Relaxed surfaces of Sc2N (R-3m)

Miller indices refer to the conventional cell with roughly a = 3.2 Å, c = 15.8 Å. A slab's termination, or an adsorbate's site, needn't be the most stable one. Unless it was free, the lattice is the bulk crystal's, which may come from another functional.

A (0001) slab (3 N and 6 Sc atoms), relaxed in PBEsol:
9
Lattice="3.1925 0 0 -1.5962 2.7647 0 0 0 27.898" pbc="T T F"
Sc 0 0 7.437
N 0 1.843 8.671
Sc 1.596 0.922 9.855
Sc 0 1.843 12.738
N 1.596 0.922 13.949
Sc 0 0 15.16
Sc 1.596 0.922 18.043
N 0 0 19.227
Sc 0 1.843 20.461

A (1 0 -1 10) slab (10 N and 20 Sc atoms), relaxed in PBEsol:
30
Lattice="3.1925 0 0 0 10.6264 0 0 0 28.4667" pbc="T T F"
Sc 0 5.81 7.552
N 1.596 4.398 8.13
Sc 0 3.093 8.676
Sc 1.596 8.221 8.793
N 0 6.848 9.433
Sc 1.596 5.457 10.071
Sc 0 0.072 10.206
N 1.596 9.279 10.755
Sc 0 7.888 11.359
Sc 1.596 2.429 11.575
N 0 1.025 12.172
Sc 1.596 10.253 12.745
Sc 0 4.837 12.967
N 1.596 3.429 13.547
Sc 0 2.026 14.137
Sc 1.596 7.238 14.33
N 0 5.835 14.92
Sc 1.596 4.427 15.499
Sc 0 9.637 15.722
N 1.596 8.239 16.295
Sc 0 6.835 16.892
Sc 1.596 1.376 17.108
N 0 10.612 17.712
Sc 1.596 9.193 18.261
Sc 0 3.807 18.396
N 1.596 2.416 19.033
Sc 0 1.043 19.674
Sc 1.596 6.171 19.79
N 0 4.866 20.337
Sc 1.596 3.454 20.915

A (10-14) slab (7 N and 14 Sc atoms), relaxed in PBEsol:
21
Lattice="3.1925 0 0 0 6.4481 0 0 0 28.6408" pbc="T T F"
Sc 0 3.393 7.514
N 1.596 4.819 7.544
Sc 0 6.34 7.633
Sc 1.596 1.492 9.819
Sc 1.596 4.903 9.759
N 0 6.432 9.783
Sc 0 0.064 11.988
N 1.596 1.58 12.046
Sc 0 3.092 12.124
Sc 1.596 1.641 14.254
N 0 3.161 14.32
Sc 1.596 4.681 14.387
Sc 0 3.231 16.517
N 1.596 4.742 16.595
Sc 0 6.258 16.652
Sc 1.596 4.83 18.822
Sc 1.596 1.419 18.882
N 0 6.338 18.858
Sc 0 6.43 21.008
N 1.596 1.503 21.097
Sc 0 2.93 21.127

A (10-17) slab (9 N and 18 Sc atoms), relaxed in PBEsol:
27
Lattice="3.1925 0 0 -1.5962 8.343 0 0 0 29.6257" pbc="T T F"
Sc 0 7.419 7.524
N 1.596 5.932 7.853
Sc 0 4.546 8.189
Sc 0 1.266 9.186
N 0 8.136 9.547
Sc 1.596 6.647 9.949
Sc 1.596 3.407 10.946
N 0 1.922 11.301
Sc 1.596 0.456 11.65
Sc 0 5.547 12.719
N 1.596 4.066 13.055
Sc 0 2.586 13.402
Sc 1.596 7.687 14.461
N 0 6.205 14.813
Sc 1.596 4.724 15.164
Sc 1.596 1.481 16.224
N 0 0.001 16.571
Sc 0 6.863 16.907
Sc 0 3.611 17.976
N 1.596 2.146 18.325
Sc 0 0.66 18.68
Sc 1.596 5.764 19.677
N 0 4.274 20.079
Sc 1.596 2.801 20.44
Sc 0 7.865 21.436
N 1.596 6.478 21.773
Sc 0 4.992 22.102
